Relaxed structures: P4/nmm BiOCl(001) on Pnma Bi2S3(100)

3 cells of BiOCl(001) on 1 of Bi2S3(100), with [100] along [010]; the film is strained by +2.4% and −4.9% in the plane and +2.0% along its normal. The learned potential PET-MAD placed the film on the substrate, for up to three pairs of terminations. DFT then relaxed up to 6 Å on each side of the interface, with the rest of the substrate held and the rest of the film rigid, and the same atoms of each slab alone.

The interface (34 Bi, 18 Cl, 18 O and 24 S atoms), relaxed in r2SCAN+rVV10:
94
Lattice="3.9862 0 0 0 11.1017 0 0 0 60.48" pbc="T T F"
S 0.989 2.112 7.814
Bi 2.981 0.486 8.572
S 2.98 5.05 8.772
S 0.99 9.658 9.792
Bi 0.987 3.841 9.986
Bi 2.984 7.551 10.56
S 2.982 1.465 10.916
S 0.989 6.193 11.741
Bi 0.99 10.809 12.146
S 2.984 9.006 12.791
S 0.997 3.408 13.605
Bi 2.99 5.189 14.218
S 2.99 0.631 14.655
S 0.997 6.979 15.487
Bi 0.997 1.936 15.878
Bi 2.99 9.166 16.209
S 2.99 4.123 16.601
S 0.997 10.471 17.432
Bi 0.997 5.913 17.869
S 2.99 7.694 18.482
S 0.997 2.143 19.295
Bi 2.99 0.362 19.908
S 2.99 4.92 20.345
S 0.997 9.674 21.176
Bi 0.997 3.615 21.568
Bi 2.99 7.487 21.899
S 2.99 1.428 22.29
S 0.997 6.182 23.122
Bi 0.997 10.739 23.558
S 2.99 8.958 24.172
S 1.046 3.45 24.972
Bi 3.051 5.266 25.619
S 3.037 0.63 26.036
S 1.044 7.048 26.817
Bi 1.042 2.004 27.203
Bi 3.038 9.399 27.788
S 3.041 4.104 27.979
S 1.044 10.63 28.997
Bi 1.045 6.029 29.168
S 3.04 7.656 29.956
Cl 1.067 1.906 32.307
Cl 1.066 5.559 32.349
Cl 1.065 9.321 32.408
Bi 3.061 0.048 33.726
Bi 3.06 7.468 33.706
Bi 3.061 3.723 33.759
O 1.067 7.445 34.944
O 1.067 0.055 34.967
O 1.067 3.737 34.968
O 3.061 5.596 35.03
O 3.061 9.298 35.033
O 3.061 1.893 35.057
Bi 1.068 1.89 36.296
Bi 1.068 5.604 36.265
Bi 1.068 9.294 36.263
Cl 3.061 0.045 37.627
Cl 3.061 3.746 37.627
Cl 3.061 7.447 37.627
Cl 1.067 1.891 39.855
Cl 1.067 5.592 39.855
Cl 1.067 9.293 39.855
Bi 3.059 0.043 41.212
Bi 3.059 3.744 41.212
Bi 3.059 7.444 41.212
O 1.066 0.043 42.456
O 3.06 1.894 42.529
O 1.066 3.743 42.456
O 3.06 5.595 42.529
O 1.066 7.444 42.456
O 3.06 9.295 42.529
Bi 1.067 1.894 43.772
Bi 1.067 5.594 43.772
Bi 1.067 9.295 43.772
Cl 3.061 0.045 45.129
Cl 3.061 3.746 45.129
Cl 3.061 7.447 45.129
Cl 1.067 1.891 47.357
Cl 1.067 5.592 47.357
Cl 1.067 9.293 47.357
Bi 3.054 0.046 48.715
Bi 3.054 3.746 48.715
Bi 3.054 7.447 48.715
O 1.062 0.044 49.947
O 1.062 3.745 49.947
O 1.062 7.446 49.947
O 3.058 1.896 50.026
O 3.058 5.596 50.026
O 3.058 9.297 50.026
Bi 1.059 1.894 51.261
Bi 1.059 5.595 51.261
Bi 1.059 9.295 51.261
Cl 3.054 0.049 52.664
Cl 3.054 3.75 52.664
Cl 3.054 7.45 52.664

The strained slab of P4/nmm BiOCl(001) alone (18 Bi, 18 Cl and 18 O atoms), relaxed in r2SCAN+rVV10:
54
Lattice="3.9862 0 0 0 11.1017 0 0 0 33.6" pbc="T T F"
Cl 1.074 1.895 6.628
Cl 1.073 5.595 6.627
Cl 1.073 9.296 6.627
Bi 3.061 0.042 8.029
Bi 3.061 3.742 8.029
Bi 3.061 7.443 8.029
O 1.072 0.044 9.263
O 3.066 1.894 9.344
O 1.073 3.744 9.264
O 3.066 5.595 9.343
O 1.073 7.445 9.264
O 3.066 9.296 9.344
Bi 1.071 1.895 10.576
Bi 1.071 5.595 10.575
Bi 1.071 9.297 10.575
Cl 3.068 0.041 11.936
Cl 3.068 3.742 11.936
Cl 3.068 7.442 11.936
Cl 1.074 1.887 14.164
Cl 1.074 5.588 14.164
Cl 1.074 9.288 14.164
Bi 3.066 0.039 15.521
Bi 3.066 3.739 15.521
Bi 3.066 7.44 15.521
O 1.073 0.038 16.765
O 3.068 1.89 16.838
O 1.073 3.739 16.765
O 3.068 5.59 16.838
O 1.073 7.44 16.765
O 3.068 9.291 16.838
Bi 1.075 1.889 18.081
Bi 1.075 5.59 18.081
Bi 1.075 9.29 18.081
Cl 3.068 0.041 19.438
Cl 3.068 3.742 19.438
Cl 3.068 7.442 19.438
Cl 1.074 1.887 21.666
Cl 1.074 5.588 21.666
Cl 1.074 9.288 21.666
Bi 3.062 0.041 23.024
Bi 3.062 3.742 23.024
Bi 3.062 7.443 23.024
O 1.07 0.04 24.256
O 3.065 1.891 24.335
O 1.07 3.741 24.256
O 3.065 5.592 24.335
O 1.07 7.441 24.256
O 3.065 9.292 24.335
Bi 1.067 1.89 25.57
Bi 1.067 5.59 25.57
Bi 1.067 9.291 25.57
Cl 3.062 0.045 26.973
Cl 3.062 3.745 26.973
Cl 3.062 7.446 26.973
